Relaxed crystal structures

Os3Ge7 (Im-3m), relaxed in r2SCAN:
{"group": "Im-3m", "cell": {"a": 8.728}, "sites": [["Os", "12e", 0.3408, 0, 0], ["Ge", "12d", 0.25, 0, 0.5], ["Ge", "16f", 0.1599, 0.1599, 0.1599]]}
